Relaxed structures from a DFT study of a Si vacancy near the interface of SiO2 on the polar faces of 4H-SiC (model 4)

They can include metastable forms and reference structures, such as a clean host or a free molecule. Learned potentials proposed many of the starting structures, and made any amorphous part.

A periodic cell (C92H8O62Si117, charge +1, net moment 1 μB), relaxed in r2SCAN:
279
Lattice="11.0972 0 0 -0.4268 11.089 0 -0.2095 -0.4619 25.8273" pbc="T T T"
C 8.885 4.128 0.636
C 10.214 9.218 0.555
C 1.645 0.403 0.692
C 9.743 1.138 0.69
C 6.714 1.922 0.682
C 0.763 3.334 0.704
C -0.038 6.282 0.741
C 2.19 8.56 0.741
C 7.17 9.964 0.654
C 4.179 10.668 0.73
C 3.771 2.579 0.822
C 5.922 4.717 0.802
C 2.949 5.537 0.773
C 8.04 7.038 0.769
C 5.07 7.739 0.822
Si 6.313 0.159 1.242
Si 8.914 10.475 1.224
Si 0.352 1.615 1.331
Si 8.452 2.38 1.284
Si 2.479 3.82 1.347
Si 10.594 4.576 1.331
Si 1.679 6.791 1.297
Si 9.766 7.523 1.289
Si 0.804 9.758 1.289
Si 3.347 0.847 1.364
Si 7.628 5.311 1.362
Si 4.646 6.009 1.358
Si 6.77 8.242 1.373
Si 5.446 3.059 1.508
Si 3.842 8.977 1.507
C 0.983 9.776 3.147
C 8.765 10.601 3.102
C 6.347 0.131 3.186
C 0.369 1.602 3.226
C 8.473 2.36 3.203
C 10.611 4.554 3.23
C 1.671 6.785 3.216
C 9.724 7.351 3.156
C 3.365 0.854 3.259
C 5.483 3.058 3.344
C 2.497 3.812 3.251
C 7.62 5.29 3.256
C 4.66 6.013 3.261
C 6.775 8.252 3.261
C 3.819 8.981 3.342
Si 1.644 0.373 3.876
Si 9.767 1.116 3.851
Si 6.788 1.831 3.882
Si 3.768 2.576 3.91
Si 0.795 3.325 3.869
Si 8.913 4.071 3.871
Si 5.928 4.794 3.91
Si 2.94 5.536 3.865
Si -0.03 6.291 3.86
Si 8.056 7.026 3.885
Si 5.09 7.732 3.915
Si 2.083 8.477 3.893
Si 7.197 9.966 3.862
Si 4.226 10.721 3.894
C 9.755 1.108 5.742
C -0.049 6.276 5.746
C 1.653 0.369 5.756
C 6.786 1.835 5.771
C 3.781 2.577 5.782
C 0.792 3.319 5.753
C 8.91 4.058 5.759
C 5.929 4.796 5.784
C 2.936 5.54 5.752
C 8.053 7.014 5.765
C 5.078 7.751 5.787
C 2.082 8.497 5.768
C 7.198 9.983 5.751
C 4.225 10.722 5.774
C 10.188 9.237 5.937
Si -0.053 -0.102 6.38
Si 8.059 0.608 6.407
Si 5.076 1.35 6.414
Si 2.074 2.097 6.4
Si 10.186 2.828 6.4
Si 7.21 3.562 6.411
Si 4.216 4.304 6.395
Si 1.228 5.041 6.382
Si 9.339 5.783 6.39
Si 6.349 6.517 6.415
Si 3.366 7.26 6.399
Si 0.387 7.988 6.386
Si 8.458 8.739 6.385
Si 5.498 9.484 6.412
Si 2.511 10.226 6.395
C -0.056 -0.111 8.286
C 8.056 0.609 8.304
C 5.076 1.346 8.307
C 2.075 2.103 8.283
C 10.185 2.823 8.303
C 7.21 3.563 8.308
C 4.218 4.301 8.274
C 1.225 5.043 8.265
C 9.332 5.78 8.28
C 6.338 6.52 8.297
C 3.362 7.262 8.284
C 0.371 8.004 8.29
C 8.47 8.746 8.29
C 5.499 9.486 8.309
C 2.512 10.229 8.285
Si 1.659 0.383 8.901
Si 9.753 1.1 8.947
Si 6.78 1.843 8.947
Si 3.789 2.582 8.904
Si 0.794 3.333 8.925
Si 8.917 4.06 8.942
Si 5.917 4.79 8.919
Si 2.936 5.527 8.89
Si -0.055 6.266 8.896
Si 8.042 7.012 8.902
Si 5.062 7.761 8.93
Si 2.087 8.5 8.904
Si 10.181 9.252 8.898
Si 7.206 9.981 8.946
Si 4.215 10.711 8.946
C 1.663 0.392 10.769
C 6.781 1.843 10.843
C 3.793 2.575 10.773
C 0.792 3.34 10.819
C 8.923 4.064 10.845
C 5.911 4.784 10.799
C 2.939 5.513 10.754
C -0.05 6.269 10.767
C 8.038 7.013 10.768
C 5.058 7.764 10.821
C 2.084 8.495 10.779
C 10.186 9.257 10.778
C 7.21 9.98 10.847
C 9.749 1.092 10.851
C 4.213 10.704 10.851
Si 9.761 7.514 11.341
Si 3.368 0.881 11.444
Si 0.367 1.608 11.424
Si 2.524 3.788 11.425
Si 7.611 5.287 11.428
Si 4.625 6.026 11.408
Si 1.667 6.75 11.366
Si 6.775 8.252 11.444
Si 0.811 9.756 11.371
Si 6.352 0.121 11.492
Si 8.484 2.346 11.501
Si 5.47 3.059 11.454
Si 10.626 4.583 11.508
Si 3.762 8.976 11.495
Si 8.915 10.447 11.529
C 1.702 6.697 13.206
C 9.755 7.51 13.158
C 0.852 9.803 13.212
C 0.354 1.612 13.278
C 2.637 3.669 13.324
C 7.572 5.274 13.308
C 4.605 6.028 13.275
C 6.783 8.243 13.332
C 6.351 0.122 13.387
C 3.404 1.031 13.36
C 8.467 2.358 13.421
C 5.316 3.012 13.369
C 10.654 4.607 13.511
C 3.741 8.976 13.467
C 8.922 10.416 13.554
C 3.782 2.575 13.793
Si 8.104 7.013 13.838
Si 1.672 0.421 13.885
Si 5.818 4.772 13.911
Si 2.937 5.461 13.889
Si 5.094 7.704 13.947
Si 1.908 8.425 13.946
Si 9.784 1.109 14.018
Si 6.736 1.859 14.021
Si 0.866 3.285 13.978
Si 8.867 4.11 14.037
Si 0.009 6.478 13.953
Si 10.356 9.104 13.957
Si 4.192 10.756 13.987
Si 7.138 9.936 14.079
H 3.765 2.59 14.886
C 0.388 8.013 15.167
O 8.431 6.972 15.449
O 1.497 0.447 15.53
O 5.645 4.89 15.537
O 2.808 5.436 15.517
O 10.058 1.217 15.648
O 6.922 1.917 15.646
O 0.891 3.022 15.619
O 5.367 7.493 15.559
O 4.245 10.683 15.627
O 8.599 4.342 15.657
O 6.754 9.856 15.7
Si 0.472 1.542 16.194
H 0.39 8.069 16.248
Si 8.447 5.737 16.507
Si 5.598 6.196 16.525
Si 5.44 10.21 16.629
Si 2.881 5.493 17.13
Si 6.711 1.848 17.247
O 7.033 6.01 17.309
O 9.774 5.731 17.413
O 1.429 6.103 17.538
O 4.29 6.26 17.485
O 6.252 0.351 17.59
O 5.494 2.851 17.575
O 0.575 1.464 17.779
O 4.847 9.186 17.758
O 3.171 4.101 17.903
O 8.006 2.046 18.212
Si -0.037 6.208 18.247
O -0.371 7.764 18.578
Si 4.447 3.426 18.657
O 10.484 10.386 19.141
Si 0.231 0.877 19.241
Si 4.569 9.61 19.313
O 3.93 -0.269 19.468
O 3.734 2.282 19.501
O 0.036 5.239 19.563
Si -0.027 8.957 19.616
O 5.378 4.312 19.67
O 1.577 9.007 19.744
O 10.109 1.785 19.817
Si 8.49 1.98 19.775
O 5.958 9.976 19.994
O 1.576 0.929 20.143
Si 3.195 0.962 20.204
O 2.24 6.468 20.234
O 4.021 8.357 20.19
O 7.912 3.385 20.389
Si 2.518 8.023 20.617
O 7.936 0.766 20.713
Si 6.427 3.89 20.847
Si 1.077 5.453 20.764
O 8.259 9.284 20.933
O 10.582 8.492 21.093
Si 7.061 10.347 21.068
O 1.811 4.155 21.409
O 5.795 2.598 21.586
O 8.571 6.752 21.712
O 3.64 1.074 21.771
Si 9.152 8.261 21.788
O 6.53 5.141 21.866
O 0.39 6.174 22.044
O 2.136 8.221 22.198
Si 4.568 2.161 22.516
O 6.546 10.077 22.589
Si 7.483 6.106 22.73
Si 2.451 4.38 22.9
O 3.787 3.51 22.963
Si 1.392 7.029 23.024
O 2.621 5.963 23.299
O 6.631 7.377 23.362
O 9.181 8.559 23.401
Si 6.241 8.944 23.708
O 5.204 1.54 23.885
O 8.233 5.18 23.878
O 4.636 9.03 23.936
O 7.656 2.552 24.044
O 2.963 -0.347 24.132
O 1.001 1.448 24.094
O 10.123 3.264 24.087
O 1.477 3.948 24.094
O -0.034 10.076 24.073
O 0.338 7.481 24.177
Si 10.374 8.685 24.495
Si 8.652 3.74 24.563
Si 1.469 0.018 24.662
Si 0.476 2.86 24.68
Si 6.272 2.28 24.85
Si 3.467 9.628 24.859
O 7.027 9.46 25.037
O 5.742 3.841 25.215
O 2.462 8.322 25.191
H 9.552 0.705 25.418
H 2.778 5.083 25.51
H -0.234 5.798 25.474
H 7.773 6.578 25.506
H 3.629 2.133 25.555
H 4.8 7.28 25.556

A periodic cell (C92H8O62Si117, charge -1, net moment 1 μB), relaxed in r2SCAN:
279
Lattice="11.0972 0 0 -0.4268 11.089 0 -0.2095 -0.4619 25.8273" pbc="T T T"
C 10.214 9.22 0.548
C 8.886 4.127 0.646
C 1.646 0.403 0.692
C 9.742 1.132 0.7
C 6.715 1.918 0.691
C 0.764 3.332 0.711
C -0.038 6.283 0.747
C 2.188 8.556 0.74
C 7.177 9.965 0.672
C 4.179 10.663 0.733
C 3.772 2.575 0.83
C 5.925 4.717 0.816
C 2.95 5.534 0.781
C 8.044 7.038 0.775
C 5.074 7.737 0.827
Si 6.318 0.148 1.261
Si 0.35 1.607 1.343
Si 8.457 2.373 1.303
Si 10.597 4.579 1.347
Si 1.679 6.788 1.305
Si 9.771 7.528 1.316
Si 0.808 9.748 1.287
Si 8.919 10.466 1.256
Si 3.346 0.841 1.375
Si 2.482 3.817 1.36
Si 7.632 5.315 1.379
Si 4.648 6.008 1.368
Si 6.777 8.242 1.386
Si 5.448 3.058 1.522
Si 3.839 8.969 1.513
C 0.988 9.775 3.131
C 8.793 10.573 3.112
C 6.337 0.127 3.198
C 0.364 1.599 3.232
C 8.473 2.361 3.215
C 10.611 4.554 3.239
C 1.668 6.783 3.221
C 9.733 7.386 3.165
C 3.356 0.853 3.265
C 2.493 3.811 3.258
C 7.618 5.297 3.268
C 4.657 6.014 3.269
C 6.775 8.254 3.268
C 3.817 8.978 3.347
C 5.479 3.059 3.353
Si 9.757 1.091 3.845
Si 1.632 0.365 3.872
Si 6.785 1.829 3.883
Si 3.762 2.574 3.911
Si 0.784 3.322 3.87
Si 8.906 4.072 3.872
Si 5.928 4.797 3.912
Si 2.933 5.54 3.866
Si -0.052 6.309 3.857
Si 8.076 7.043 3.881
Si 5.093 7.739 3.915
Si 2.074 8.483 3.89
Si 7.216 9.976 3.853
Si 4.223 10.723 3.893
C 9.752 1.104 5.745
C -0.054 6.278 5.749
C 1.643 0.363 5.757
C 6.781 1.834 5.776
C 3.775 2.575 5.787
C 0.787 3.317 5.758
C 8.907 4.057 5.765
C 5.925 4.796 5.789
C 2.931 5.539 5.756
C 8.052 7.017 5.769
C 5.074 7.75 5.791
C 2.072 8.496 5.769
C 7.197 9.982 5.752
C 4.219 10.72 5.778
C 10.179 9.235 5.882
Si 8.059 0.603 6.399
Si 5.071 1.347 6.41
Si 2.063 2.088 6.394
Si 10.18 2.82 6.393
Si 7.208 3.561 6.407
Si 4.211 4.305 6.391
Si 1.217 5.046 6.376
Si 9.335 5.787 6.384
Si 6.352 6.522 6.409
Si 3.356 7.265 6.392
Si 0.347 8.017 6.37
Si 8.493 8.752 6.37
Si 5.502 9.486 6.403
Si 2.501 10.223 6.388
Si 10.598 10.943 6.363
C -0.059 -0.106 8.287
C 8.053 0.607 8.306
C 5.072 1.344 8.309
C 2.072 2.101 8.284
C 10.182 2.823 8.305
C 7.207 3.561 8.31
C 4.215 4.299 8.275
C 1.222 5.041 8.267
C 9.329 5.781 8.284
C 6.334 6.519 8.299
C 3.358 7.261 8.284
C 0.372 7.998 8.292
C 8.457 8.743 8.293
C 5.494 9.485 8.31
C 2.506 10.227 8.286
Si 1.649 0.379 8.894
Si 9.755 1.095 8.937
Si 6.779 1.838 8.94
Si 3.785 2.579 8.896
Si 0.79 3.331 8.915
Si 8.916 4.061 8.933
Si 5.915 4.79 8.911
Si 2.932 5.526 8.882
Si -0.056 6.271 8.888
Si 8.04 7.017 8.895
Si 5.059 7.76 8.919
Si 2.078 8.495 8.895
Si 10.177 9.249 8.876
Si 7.205 9.974 8.937
Si 4.209 10.707 8.936
C 1.661 0.391 10.771
C 6.777 1.842 10.844
C 3.789 2.574 10.773
C 0.789 3.338 10.819
C 8.919 4.062 10.846
C 5.908 4.784 10.8
C 2.936 5.512 10.754
C -0.054 6.267 10.768
C 8.035 7.01 10.771
C 5.055 7.763 10.821
C 2.082 8.495 10.78
C 10.183 9.255 10.775
C 7.205 9.981 10.849
C 9.745 1.092 10.853
C 4.21 10.704 10.851
Si 9.76 7.513 11.333
Si 3.364 0.878 11.436
Si 0.365 1.604 11.416
Si 5.468 3.058 11.446
Si 2.521 3.786 11.416
Si 7.61 5.286 11.421
Si 4.624 6.025 11.399
Si 1.664 6.749 11.358
Si 6.775 8.251 11.435
Si 0.806 9.753 11.362
Si 6.35 0.118 11.484
Si 8.482 2.343 11.493
Si 10.624 4.581 11.496
Si 3.759 8.975 11.485
Si 8.914 10.444 11.514
C 1.7 6.696 13.204
C 9.753 7.509 13.156
C 0.848 9.801 13.21
C 0.351 1.611 13.279
C 2.634 3.668 13.322
C 7.571 5.273 13.309
C 4.603 6.028 13.274
C 6.78 8.243 13.332
C 6.347 0.121 13.389
C 3.401 1.03 13.358
C 8.464 2.357 13.422
C 5.314 3.011 13.368
C 10.651 4.605 13.512
C 3.739 8.976 13.469
C 8.92 10.415 13.558
C 3.777 2.576 13.791
Si 8.102 7.014 13.829
Si 1.668 0.419 13.875
Si 5.816 4.773 13.9
Si 2.934 5.461 13.877
Si 0.005 6.477 13.944
Si 5.09 7.707 13.938
Si 1.905 8.426 13.938
Si 10.351 9.105 13.949
Si 9.78 1.108 14.011
Si 6.731 1.859 14.01
Si 0.862 3.285 13.969
Si 8.865 4.11 14.029
Si 4.187 10.758 13.978
Si 7.136 9.937 14.07
H 3.76 2.591 14.884
C 0.384 8.013 15.164
O 8.426 6.974 15.447
O 1.497 0.446 15.527
O 5.646 4.889 15.534
O 2.812 5.433 15.513
O 10.054 1.217 15.648
O 6.917 1.916 15.644
O 0.89 3.024 15.618
O 5.362 7.495 15.558
O 4.239 10.685 15.625
O 8.601 4.342 15.658
O 6.752 9.859 15.701
Si 0.471 1.542 16.181
H 0.386 8.07 16.245
Si 8.446 5.738 16.498
Si 5.598 6.196 16.513
Si 5.435 10.213 16.619
Si 2.884 5.493 17.12
Si 6.71 1.846 17.239
O 7.032 6.01 17.306
O 9.768 5.735 17.417
O 1.43 6.099 17.534
O 4.293 6.258 17.483
O 6.241 0.353 17.589
O 5.503 2.858 17.58
O 0.575 1.465 17.771
O 4.844 9.191 17.756
O 3.174 4.104 17.904
O 8.007 2.035 18.208
Si -0.035 6.209 18.242
O -0.365 7.766 18.575
Si 4.451 3.432 18.657
O 10.491 10.386 19.135
Si 0.235 0.878 19.232
Si 4.573 9.614 19.312
O 3.935 -0.266 19.477
O 3.737 2.283 19.493
O 0.041 5.243 19.561
Si -0.023 8.956 19.615
O 5.379 4.316 19.674
O 1.581 9.008 19.739
O 10.109 1.781 19.811
Si 8.488 1.973 19.772
O 5.965 9.974 19.991
O 1.58 0.933 20.136
Si 3.2 0.968 20.209
O 2.247 6.47 20.222
O 4.023 8.359 20.183
O 7.911 3.38 20.38
Si 2.522 8.023 20.616
O 7.938 0.76 20.71
Si 1.084 5.459 20.764
Si 6.429 3.892 20.852
O 8.265 9.282 20.927
O 10.582 8.495 21.089
Si 7.064 10.339 21.075
O 1.814 4.16 21.403
O 5.794 2.599 21.581
O 8.578 6.755 21.716
O 3.643 1.086 21.772
Si 9.157 8.265 21.799
O 6.542 5.146 21.86
O 0.4 6.186 22.036
O 2.141 8.222 22.191
Si 4.573 2.167 22.529
O 6.549 10.072 22.589
Si 7.492 6.107 22.743
Si 2.446 4.381 22.905
O 3.79 3.52 22.952
Si 1.394 7.038 23.035
O 2.621 5.964 23.29
O 6.63 7.38 23.352
O 9.184 8.573 23.4
Si 6.238 8.945 23.725
O 5.213 1.547 23.887
O 8.24 5.174 23.875
O 4.631 9.038 23.923
O 7.655 2.556 24.046
O 2.965 -0.35 24.132
O 1.009 1.451 24.092
O 10.123 3.258 24.09
O 1.466 3.946 24.083
O -0.026 10.078 24.061
O 0.327 7.487 24.163
Si 10.371 8.698 24.516
Si 8.655 3.736 24.586
Si 1.472 0.019 24.673
Si 0.475 2.855 24.697
Si 6.278 2.281 24.872
Si 3.466 9.623 24.87
O 7.024 9.456 25.041
O 5.746 3.841 25.22
O 2.471 8.309 25.176
H 9.548 0.699 25.428
H 2.78 5.079 25.519
H -0.239 5.795 25.481
H 7.777 6.579 25.514
H 3.627 2.129 25.564
H 4.807 7.276 25.562

A periodic cell (C92H8O62Si117, net moment 2 μB), relaxed in r2SCAN:
279
Lattice="11.0972 0 0 -0.4268 11.089 0 -0.2095 -0.4619 25.8273" pbc="T T T"
C 10.215 9.214 0.544
C 8.885 4.121 0.64
C 1.646 0.401 0.689
C 9.744 1.127 0.699
C 6.715 1.915 0.687
C 0.764 3.329 0.706
C -0.037 6.276 0.734
C 2.187 8.556 0.74
C 7.175 9.96 0.667
C 4.18 10.662 0.733
C 3.772 2.574 0.827
C 5.922 4.713 0.809
C 2.949 5.532 0.776
C 8.035 7.03 0.762
C 5.07 7.734 0.824
Si 6.317 0.148 1.249
Si 8.923 10.458 1.231
Si 0.354 1.608 1.335
Si 8.455 2.37 1.292
Si 10.596 4.572 1.333
Si 1.679 6.787 1.296
Si 9.764 7.515 1.276
Si 0.809 9.751 1.282
Si 3.348 0.84 1.368
Si 2.481 3.816 1.353
Si 7.628 5.306 1.366
Si 4.646 6.004 1.361
Si 6.771 8.236 1.376
Si 5.448 3.054 1.515
Si 3.839 8.969 1.508
C 9.716 7.357 3.137
C 0.97 9.779 3.135
C 8.799 10.565 3.115
C 6.351 0.123 3.193
C 0.37 1.604 3.229
C 8.476 2.35 3.209
C 10.609 4.557 3.231
C 1.668 6.785 3.215
C 3.363 0.852 3.262
C 5.482 3.055 3.349
C 2.495 3.811 3.254
C 7.619 5.287 3.26
C 4.657 6.012 3.264
C 6.77 8.249 3.263
C 3.813 8.98 3.344
Si 1.639 0.372 3.871
Si 9.772 1.105 3.853
Si 6.787 1.827 3.884
Si 3.765 2.575 3.91
Si 0.79 3.327 3.868
Si 8.909 4.067 3.871
Si 5.925 4.793 3.911
Si 2.935 5.538 3.864
Si -0.039 6.3 3.854
Si 8.053 7.028 3.879
Si 5.084 7.735 3.914
Si 2.071 8.484 3.888
Si 7.202 9.961 3.861
Si 4.226 10.721 3.893
C 9.755 1.107 5.746
C -0.055 6.283 5.744
C 1.647 0.368 5.757
C 6.784 1.834 5.774
C 3.778 2.577 5.784
C 0.788 3.321 5.755
C 8.908 4.059 5.761
C 5.927 4.797 5.786
C 2.932 5.541 5.753
C 8.053 7.018 5.765
C 5.075 7.751 5.788
C 2.074 8.499 5.767
C 7.197 9.982 5.754
C 4.221 10.722 5.776
C 10.179 9.245 5.971
Si 11.038 -0.104 6.394
Si 8.058 0.607 6.407
Si 5.072 1.35 6.414
Si 2.069 2.096 6.398
Si 10.183 2.829 6.399
Si 7.208 3.562 6.41
Si 4.212 4.306 6.394
Si 1.222 5.046 6.379
Si 9.335 5.786 6.388
Si 6.347 6.52 6.413
Si 3.36 7.264 6.396
Si 0.376 7.997 6.392
Si 8.458 8.743 6.396
Si 5.496 9.486 6.41
Si 2.505 10.228 6.394
C -0.058 -0.104 8.298
C 8.054 0.61 8.307
C 5.073 1.347 8.309
C 2.073 2.104 8.285
C 10.183 2.825 8.305
C 7.208 3.564 8.309
C 4.216 4.302 8.275
C 1.222 5.045 8.266
C 9.329 5.783 8.282
C 6.336 6.521 8.298
C 3.359 7.264 8.284
C 0.37 8.004 8.298
C 8.461 8.745 8.301
C 5.496 9.488 8.311
C 2.508 10.23 8.287
Si 1.657 0.384 8.904
Si 9.752 1.101 8.949
Si 6.779 1.842 8.946
Si 3.787 2.583 8.902
Si 0.792 3.334 8.922
Si 8.916 4.062 8.94
Si 5.915 4.792 8.917
Si 2.934 5.528 8.887
Si -0.057 6.268 8.896
Si 8.039 7.014 8.905
Si 5.06 7.762 8.926
Si 2.084 8.5 8.904
Si 10.178 9.254 8.898
Si 7.203 9.981 8.948
Si 4.212 10.711 8.944
C 1.662 0.394 10.774
C 6.778 1.845 10.845
C 3.79 2.577 10.774
C 0.79 3.341 10.82
C 8.92 4.066 10.847
C 5.908 4.786 10.801
C 2.937 5.515 10.755
C -0.053 6.27 10.77
C 8.035 7.013 10.773
C 5.056 7.765 10.822
C 2.082 8.497 10.782
C 10.184 9.258 10.782
C 9.745 1.095 10.856
C 7.206 9.983 10.851
C 4.211 10.706 10.852
Si 9.76 7.514 11.341
Si 3.366 0.882 11.443
Si 0.366 1.608 11.423
Si 2.522 3.788 11.422
Si 7.61 5.288 11.427
Si 4.624 6.027 11.404
Si 1.665 6.751 11.364
Si 6.774 8.253 11.442
Si 0.809 9.757 11.37
Si 6.35 0.122 11.491
Si 8.482 2.347 11.5
Si 5.468 3.06 11.451
Si 10.625 4.583 11.504
Si 3.761 8.977 11.492
Si 8.913 10.448 11.526
C 1.7 6.698 13.207
C 9.753 7.511 13.16
C 0.85 9.804 13.214
C 0.352 1.614 13.281
C 2.634 3.67 13.324
C 7.571 5.275 13.31
C 4.604 6.031 13.276
C 6.781 8.245 13.334
C 6.348 0.123 13.39
C 3.402 1.032 13.361
C 8.464 2.359 13.423
C 5.314 3.014 13.37
C 10.652 4.608 13.513
C 3.739 8.978 13.47
C 8.92 10.417 13.559
C 3.778 2.579 13.793
Si 8.101 7.016 13.835
Si 1.669 0.423 13.881
Si 5.816 4.775 13.906
Si 2.935 5.463 13.883
Si 0.005 6.48 13.95
Si 5.09 7.708 13.944
Si 1.905 8.428 13.943
Si 9.78 1.111 14.016
Si 6.731 1.862 14.017
Si 0.863 3.288 13.975
Si 8.864 4.112 14.034
Si 10.352 9.107 13.955
Si 4.189 10.76 13.984
Si 7.136 9.939 14.075
H 3.761 2.594 14.886
C 0.385 8.015 15.167
O 8.427 6.975 15.449
O 1.497 0.449 15.53
O 5.645 4.891 15.536
O 2.81 5.435 15.515
O 10.055 1.22 15.65
O 6.918 1.918 15.647
O 0.89 3.026 15.62
O 5.363 7.496 15.56
O 4.241 10.685 15.628
O 8.598 4.343 15.659
O 6.754 9.86 15.702
Si 0.471 1.545 16.188
H 0.387 8.072 16.248
Si 8.444 5.738 16.503
Si 5.597 6.198 16.52
Si 5.438 10.213 16.624
Si 2.882 5.494 17.125
Si 6.71 1.848 17.244
O 7.031 6.011 17.309
O 9.769 5.733 17.416
O 1.428 6.101 17.535
O 4.291 6.26 17.485
O 6.245 0.354 17.591
O 5.498 2.856 17.579
O 0.575 1.467 17.776
O 4.849 9.189 17.758
O 3.171 4.104 17.905
O 8.005 2.041 18.212
Si -0.037 6.209 18.242
O -0.369 7.765 18.574
Si 4.448 3.43 18.658
O 10.488 10.388 19.137
Si 0.233 0.879 19.236
Si 4.57 9.614 19.311
O 3.928 -0.268 19.468
O 3.735 2.284 19.498
O 0.038 5.241 19.56
Si -0.025 8.957 19.612
O 5.377 4.314 19.674
O 1.578 9.006 19.739
O 10.109 1.785 19.814
Si 8.489 1.977 19.775
O 5.955 9.983 19.998
O 1.576 0.931 20.141
Si 3.196 0.965 20.205
O 2.245 6.468 20.226
O 4.022 8.358 20.184
O 7.91 3.381 20.388
Si 2.521 8.022 20.613
O 7.942 0.761 20.715
Si 1.082 5.455 20.761
Si 6.427 3.89 20.851
O 8.257 9.277 20.924
O 10.581 8.494 21.088
Si 7.064 10.342 21.073
O 1.813 4.156 21.404
O 5.793 2.598 21.586
O 8.577 6.75 21.714
O 3.642 1.076 21.77
Si 9.154 8.26 21.788
O 6.535 5.142 21.865
O 0.397 6.18 22.037
O 2.141 8.221 22.191
Si 4.568 2.16 22.523
O 6.555 10.073 22.592
Si 7.489 6.103 22.736
Si 2.446 4.379 22.901
O 3.783 3.509 22.96
Si 1.396 7.033 23.025
O 2.623 5.962 23.291
O 6.635 7.376 23.359
O 9.184 8.568 23.395
Si 6.246 8.943 23.718
O 5.207 1.54 23.886
O 8.239 5.171 23.875
O 4.639 9.033 23.932
O 7.654 2.548 24.045
O 2.968 -0.352 24.131
O 1.014 1.451 24.09
O 10.121 3.25 24.088
O 1.465 3.952 24.086
O -0.028 10.079 24.064
O 0.336 7.484 24.165
Si 10.376 8.692 24.498
Si 8.653 3.731 24.572
Si 1.476 0.018 24.665
Si 0.477 2.855 24.686
Si 6.274 2.276 24.86
Si 3.469 9.622 24.865
O 7.033 9.456 25.041
O 5.742 3.836 25.217
O 2.47 8.312 25.182
H 9.55 0.692 25.426
H 2.778 5.077 25.513
H -0.228 5.783 25.468
H 7.752 6.566 25.501
H 3.628 2.128 25.56
H 4.802 7.275 25.559
